Relaxed structures: Cmcm NbB(111) on F-43m InAs(110)

5 cells of NbB(111) on 4 of InAs(110), with [3-1-2] along [1-1-2]; the film is strained by +4.5% and −2.5% in the plane and −0.5% along its normal. The learned potential PET-MAD placed the film on the substrate, for up to three pairs of terminations. DFT then relaxed up to 6 Å on each side of the interface, with the rest of the substrate held and the rest of the film rigid, and the same atoms of each slab alone.

The interface (44 As, 60 B, 44 In and 60 Nb atoms), relaxed in r2SCAN+rVV10:
208
Lattice="4.3047 6.0877 0 -12.914 6.0877 0 0 0 50.4" pbc="T T F"
As -2.147 1.722 7.548
As -10.756 7.81 7.548
As -6.452 7.81 7.548
As -2.147 7.81 7.548
In 0.003 0.433 8.28
In -8.607 6.521 8.28
In -4.302 6.521 8.28
In 0.003 6.521 8.28
In -2.143 3.034 9.859
In -10.752 9.122 9.859
In -6.447 9.122 9.859
In -2.143 9.122 9.859
As -8.6 4.554 9.982
As -4.296 4.554 9.982
As 0.009 4.554 9.982
As -8.6 10.642 9.982
In 0.003 0.021 12.134
As -2.148 1.553 12.075
In -8.606 6.109 12.134
In -4.302 6.109 12.134
In 0.003 6.109 12.134
As -10.758 7.641 12.075
As -6.453 7.641 12.075
As -2.148 7.641 12.075
In -6.457 3.044 14.251
In -2.152 3.044 14.251
In 2.152 3.044 14.251
As -8.609 4.566 14.251
As -4.305 4.566 14.251
As 0 4.566 14.251
In -6.457 9.132 14.251
As -8.609 10.653 14.251
In 0 0 16.403
As -2.152 1.522 16.403
In -8.609 6.088 16.403
In -4.305 6.088 16.403
In 0 6.088 16.403
As -10.762 7.61 16.403
As -6.457 7.61 16.403
As -2.152 7.61 16.403
In -6.457 3.044 18.556
In -2.152 3.044 18.556
In 2.152 3.044 18.556
As -8.609 4.566 18.556
As -4.305 4.566 18.556
As 0 4.566 18.556
In -6.457 9.132 18.556
As -8.609 10.653 18.556
In 0 0 20.708
As -2.152 1.522 20.708
In -8.609 6.088 20.708
In -4.305 6.088 20.708
In 0 6.088 20.708
As -10.762 7.61 20.708
As -6.457 7.61 20.708
As -2.152 7.61 20.708
In -6.457 3.044 22.86
In -2.152 3.044 22.86
In 2.152 3.044 22.86
As -8.609 4.566 22.86
As -4.305 4.566 22.86
As 0 4.566 22.86
In -6.457 9.132 22.86
As -8.609 10.653 22.86
As -2.195 1.401 24.883
In -8.591 6.25 24.907
As -2.2 7.518 24.942
In -4.337 6.007 25.046
In -8.626 12.131 25.027
In -0.055 6.011 25.051
As -10.81 7.663 25.054
As -6.401 7.702 25.095
As -4.203 4.252 27
As -8.467 4.772 27.037
In -2.184 9.069 27.03
In -6.371 9.444 27.116
In -2.047 2.558 27.222
As -0.091 4.428 27.198
In -10.635 9.2 27.223
As -8.611 10.886 27.344
In -0.933 0.652 29.086
In -4.762 5.72 29.109
In -1.393 5.402 29.244
As -2.928 7.687 29.154
In -7.885 5.646 29.458
As -10.113 7.995 29.646
As -5.906 9.166 29.754
As -3.906 2.053 30.053
B -5.461 3.193 31.311
B -1.124 4.407 31.327
B 3.154 5.627 31.277
B -9.784 6.725 31.299
B -5.492 7.904 31.307
Nb -3.535 9.229 31.313
Nb -3.474 4.442 31.436
Nb 0.828 5.75 31.439
Nb -12.08 6.977 31.403
Nb -7.823 8.136 31.371
Nb -6.096 5.605 31.736
Nb -1.772 6.96 31.739
Nb -1.765 2.076 31.826
Nb -10.366 9.409 31.824
Nb -6.099 10.595 31.884
B 0.214 3.475 31.975
B -8.43 5.884 32.002
B -4.132 7.031 31.999
B -8.407 10.819 31.985
B -4.12 2.232 32.158
B -3.222 3.173 33.423
B 1.073 4.389 33.393
B -11.857 5.612 33.396
B -7.547 6.798 33.36
B -3.251 8.013 33.36
Nb -5.606 3.295 33.594
Nb -1.272 4.545 33.609
Nb 3.029 5.762 33.605
Nb -9.888 6.98 33.608
Nb -5.595 8.163 33.592
Nb 0.462 2.085 33.995
Nb -8.168 4.483 33.992
Nb -3.86 5.701 33.986
Nb 0.45 6.928 34.011
Nb -8.158 9.381 33.989
B -1.881 2.223 34.21
B 2.419 3.457 34.21
B -6.204 5.853 34.181
B -1.901 7.07 34.185
B -6.205 10.752 34.233
B -1.028 3.153 35.577
B -9.636 5.582 35.572
B -5.336 6.793 35.563
B -1.034 8.018 35.569
B -9.634 10.463 35.575
Nb -3.379 3.314 35.779
Nb 0.933 4.538 35.78
Nb -11.985 5.756 35.782
Nb -7.679 6.957 35.767
Nb -3.377 8.173 35.758
Nb -1.642 0.856 36.214
Nb -5.946 4.509 36.214
Nb -1.642 5.726 36.214
Nb -10.251 8.162 36.214
Nb -5.946 9.379 36.214
B 0.315 2.221 36.41
B -8.294 4.656 36.41
B -3.99 5.874 36.41
B 0.315 7.091 36.41
B -8.294 9.527 36.41
B -3.13 1.953 37.766
B 1.175 3.17 37.766
B -7.435 5.605 37.766
B -3.13 6.823 37.766
B -7.435 10.476 37.766
Nb -1.17 3.32 37.963
Nb 3.135 4.538 37.963
Nb -9.779 5.755 37.963
Nb -5.474 6.973 37.963
Nb -1.17 8.19 37.963
Nb 0.57 0.855 38.402
Nb -3.735 4.508 38.402
Nb 0.57 5.726 38.402
Nb -8.039 8.161 38.402
Nb -3.735 9.378 38.402
B -1.779 1.017 38.601
B -6.083 4.67 38.601
B -1.779 5.887 38.601
B -10.388 8.322 38.601
B -6.083 9.54 38.601
B -0.909 1.942 39.967
B -5.214 5.595 39.967
B -0.909 6.812 39.967
B -9.518 9.248 39.967
B -5.214 10.465 39.967
Nb -3.251 2.101 40.183
Nb 1.054 3.318 40.183
Nb -7.555 5.753 40.183
Nb -3.251 6.971 40.183
Nb -7.555 10.623 40.183
Nb -5.817 3.284 40.578
Nb -1.513 4.502 40.578
Nb 2.792 5.719 40.578
Nb -10.122 6.937 40.578
Nb -5.817 8.155 40.578
B 0.446 1.01 40.803
B -3.858 4.663 40.803
B 0.446 5.881 40.803
B -8.163 8.316 40.803
B -3.858 9.533 40.803
B 1.316 1.924 42.273
Nb -1.022 2.111 42.29
B -7.293 4.359 42.273
Nb -9.631 4.546 42.29
B -2.989 5.576 42.273
Nb -5.326 5.764 42.29
B 1.316 6.794 42.273
Nb -1.022 6.982 42.29
B -7.293 9.229 42.273
Nb -9.631 9.417 42.29
Nb -3.599 3.365 42.767
Nb 0.706 4.583 42.767
Nb -12.208 5.8 42.767
Nb -7.903 7.018 42.767
Nb -3.599 8.236 42.767
B -5.912 3.408 42.881
B -1.607 4.626 42.881
B 2.697 5.844 42.881
B -10.217 7.061 42.881
B -5.912 8.279 42.881

The strained slab of Cmcm NbB(111) alone (60 B and 60 Nb atoms), relaxed in r2SCAN+rVV10:
120
Lattice="4.3047 6.0877 0 -12.914 6.0877 0 0 0 25.6" pbc="T T F"
B -5.487 3.154 7.003
B -1.182 4.37 7.003
B 3.122 5.589 7.003
B -9.792 6.806 7.003
B -5.487 8.023 7.003
Nb -3.481 4.43 7.114
Nb 0.824 5.647 7.114
Nb -12.09 6.865 7.114
Nb -7.785 8.082 7.114
Nb -3.481 9.3 7.114
Nb -1.763 2.012 7.589
B -4.103 2.2 7.608
B 0.202 3.417 7.608
Nb -6.068 5.665 7.589
B -8.407 5.853 7.608
Nb -1.763 6.883 7.589
B -4.103 7.07 7.608
Nb -10.373 9.318 7.589
Nb -6.068 10.535 7.589
B -8.408 10.723 7.608
B -3.236 3.133 9.088
B 1.069 4.351 9.088
B -7.54 6.786 9.088
B -3.236 8.003 9.088
B -7.54 11.656 9.088
Nb -5.587 3.279 9.307
Nb -1.282 4.496 9.307
Nb 3.023 5.714 9.307
Nb -9.891 6.931 9.307
Nb -5.587 8.149 9.307
Nb 0.461 2.045 9.706
Nb -8.148 4.48 9.706
Nb -3.844 5.698 9.706
Nb 0.461 6.915 9.706
Nb -8.148 9.35 9.706
B -1.888 2.196 9.926
B -6.192 5.848 9.926
B -1.888 7.066 9.926
B -10.497 9.501 9.926
B -6.192 10.719 9.926
B -1.018 3.125 11.285
B -9.627 5.56 11.285
B -5.322 6.778 11.285
B -1.018 7.995 11.285
B -9.627 10.43 11.285
Nb -3.366 3.296 11.484
Nb 0.938 4.513 11.484
Nb -11.976 5.731 11.484
Nb -7.671 6.948 11.484
Nb -3.366 8.166 11.484
Nb -1.631 0.836 11.926
Nb -5.935 4.488 11.926
Nb -1.631 5.706 11.926
Nb -10.24 8.141 11.926
Nb -5.935 9.359 11.926
B 0.326 2.201 12.121
B -8.283 4.636 12.121
B -3.979 5.853 12.121
B 0.326 7.071 12.121
B -8.283 9.506 12.121
B -3.119 1.932 13.477
B 1.186 3.15 13.477
B -7.424 5.585 13.477
B -3.119 6.802 13.477
B -7.424 10.455 13.477
Nb -1.159 3.299 13.675
Nb 3.146 4.517 13.675
Nb -9.768 5.734 13.675
Nb -5.463 6.952 13.675
Nb -1.159 8.17 13.675
Nb 0.581 0.835 14.114
Nb -3.724 4.487 14.114
Nb 0.581 5.705 14.114
Nb -8.028 8.14 14.114
Nb -3.723 9.357 14.114
B -1.768 0.997 14.313
B -6.072 4.649 14.313
B -1.768 5.867 14.313
B -10.377 8.302 14.313
B -6.072 9.519 14.313
B -0.898 1.922 15.679
B -5.203 5.574 15.679
B -0.898 6.792 15.679
B -9.508 9.227 15.679
B -5.203 10.444 15.679
Nb -3.24 2.08 15.894
Nb 1.065 3.298 15.894
Nb -7.544 5.733 15.894
Nb -3.24 6.95 15.894
Nb -7.544 10.603 15.894
Nb -5.806 3.264 16.29
Nb -1.502 4.481 16.29
Nb 2.803 5.699 16.29
Nb -10.111 6.916 16.29
Nb -5.806 8.134 16.29
B 0.457 0.99 16.515
B -3.847 4.642 16.515
B 0.457 5.86 16.515
B -8.152 8.295 16.515
B -3.847 9.513 16.515
B 1.327 1.903 17.985
Nb -1.011 2.091 18.002
B -7.282 4.338 17.985
B -2.978 5.556 17.985
Nb -5.315 5.743 18.002
B 1.327 6.773 17.985
Nb -1.011 6.961 18.002
B -7.282 9.208 17.985
Nb -9.62 9.396 18.002
Nb -5.315 10.614 18.002
Nb -3.588 3.345 18.479
Nb 0.717 4.562 18.479
Nb -12.197 5.78 18.479
Nb -7.892 6.997 18.479
Nb -3.588 8.215 18.479
B -5.901 3.388 18.593
B -1.596 4.606 18.593
B 2.708 5.823 18.593
B -10.206 7.041 18.593
B -5.901 8.258 18.593
